Relaxed structures from a DFT study of the CsCl-type NiAl(110) / C11b WSi2(110) junction

They can include metastable forms and reference structures, such as a clean host or a free molecule. Learned potentials proposed many of the starting structures, and made any amorphous part.

One of the parted halves (40 Al and 40 Ni atoms), relaxed in r2SCAN with the first 32 atoms held:
80
Lattice="7.9755 0 0 -4.0271 11.3706 0 0 0 33" pbc="T T F"
Ni 1.994 0 6.5
Ni 5.982 0 6.5
Al -0.005 1.421 6.5
Al 3.983 1.421 6.5
Ni 1.984 2.843 6.5
Ni 5.972 2.843 6.5
Al -0.015 4.264 6.5
Al 3.973 4.264 6.5
Ni -2.014 5.685 6.5
Ni 1.974 5.685 6.5
Al -0.025 7.107 6.5
Al 3.963 7.107 6.5
Ni -2.023 8.528 6.5
Ni 1.964 8.528 6.5
Al -0.034 9.949 6.5
Al 3.953 9.949 6.5
Ni 0 0 8.537
Ni 3.988 0 8.537
Al 1.989 1.421 8.537
Al 5.977 1.421 8.537
Ni -0.01 2.843 8.537
Ni 3.978 2.843 8.537
Al 1.979 4.264 8.537
Al 5.967 4.264 8.537
Ni -0.02 5.685 8.537
Ni 3.968 5.685 8.537
Al -2.018 7.107 8.537
Al 1.969 7.107 8.537
Ni -0.029 8.528 8.537
Ni 3.958 8.528 8.537
Al -2.028 9.949 8.537
Al 1.959 9.949 8.537
Ni 1.994 0 10.575
Ni 5.981 0 10.575
Al -0.005 1.421 10.565
Al 3.983 1.421 10.565
Ni 1.984 2.843 10.575
Ni 5.972 2.843 10.575
Al -0.015 4.264 10.565
Al 3.973 4.264 10.565
Ni -2.014 5.685 10.575
Ni 1.974 5.685 10.576
Al -0.025 7.107 10.565
Al 3.963 7.107 10.565
Ni -2.024 8.528 10.575
Ni 1.964 8.528 10.576
Al -0.035 9.949 10.565
Al 3.953 9.949 10.565
Ni 0 0 12.584
Ni 3.987 -0.001 12.583
Al 1.989 1.421 12.611
Al 5.976 1.421 12.611
Ni -0.01 2.842 12.583
Ni 3.977 2.843 12.583
Al 1.979 4.264 12.61
Al 5.966 4.264 12.61
Ni -0.02 5.685 12.583
Ni 3.968 5.686 12.583
Al -2.019 7.107 12.611
Al 1.969 7.107 12.611
Ni -0.03 8.528 12.583
Ni 3.958 8.528 12.583
Al -2.029 9.949 12.61
Al 1.959 9.949 12.61
Ni 1.994 0 14.531
Ni 5.981 -0.001 14.531
Ni 1.984 2.843 14.531
Ni 5.971 2.843 14.531
Ni -2.014 5.685 14.531
Ni 1.974 5.685 14.531
Ni -2.024 8.528 14.531
Ni 1.964 8.528 14.532
Al -0.005 1.421 14.733
Al 3.982 1.421 14.732
Al -0.015 4.264 14.732
Al 3.973 4.264 14.732
Al -0.025 7.106 14.732
Al 3.963 7.106 14.733
Al -0.035 9.949 14.733
Al 3.953 9.949 14.733

One of the parted halves (50 Si and 25 W atoms), relaxed in r2SCAN with the first 30 atoms held:
75
Lattice="7.9755 0 0 -4.0271 11.3706 0 0 0 33" pbc="T T F"
Si 0.658 0.002 23.687
Si 3.334 0.027 23.687
W 5.984 0.015 23.687
Si -0.662 2.302 23.687
W 1.988 2.289 23.687
Si 4.638 2.276 23.687
Si 0.643 4.551 23.687
Si 3.318 4.576 23.687
W 5.968 4.563 23.687
Si -0.678 6.85 23.687
W 1.972 6.837 23.687
Si 4.623 6.825 23.687
W -2.023 9.111 23.687
Si 0.627 9.099 23.687
Si 3.302 9.124 23.687
Si 6.636 1.139 25.95
Si 1.336 1.164 25.95
W 3.986 1.152 25.95
W -0.01 3.426 25.95
Si 2.64 3.414 25.95
Si 5.316 3.439 25.95
Si -1.355 5.688 25.95
Si 1.32 5.713 25.95
W 3.97 5.7 25.95
Si -2.676 7.987 25.95
W -0.025 7.974 25.95
Si 2.625 7.962 25.95
Si -1.371 10.236 25.95
W 3.954 10.248 25.95
Si 1.304 10.261 25.95
Si 6.613 1.107 16.873
Si 1.358 1.195 16.873
Si 2.617 3.381 16.872
Si 5.338 3.47 16.873
Si -1.378 5.655 16.873
Si 1.343 5.743 16.873
Si 2.602 7.929 16.873
Si -2.653 8.018 16.873
Si -1.394 10.203 16.873
Si 1.327 10.292 16.872
W 3.985 1.151 17.024
W -0.01 3.425 17.025
W 3.97 5.7 17.025
W -0.026 7.973 17.025
W 3.954 10.248 17.025
Si 0.659 0.004 19.144
Si 3.332 0.024 19.145
Si -0.664 2.299 19.145
Si 4.639 2.278 19.144
Si 0.644 4.552 19.145
Si 3.316 4.573 19.145
Si -0.679 6.847 19.145
Si 4.623 6.826 19.145
Si 0.628 9.1 19.144
Si 3.301 9.121 19.145
W 5.983 0.014 19.199
W 1.988 2.288 19.199
W 5.968 4.563 19.199
W 1.972 6.837 19.199
W -2.024 9.111 19.199
Si 6.641 1.147 21.424
Si 1.331 1.157 21.424
W 3.986 1.152 21.439
W -0.01 3.426 21.439
Si 2.645 3.421 21.424
Si 5.31 3.431 21.424
Si -1.35 5.695 21.424
Si 1.315 5.705 21.424
W 3.97 5.7 21.439
Si -2.681 7.979 21.424
W -0.026 7.974 21.439
Si 2.63 7.969 21.424
Si -1.366 10.243 21.424
W 3.954 10.248 21.439
Si 1.299 10.253 21.424
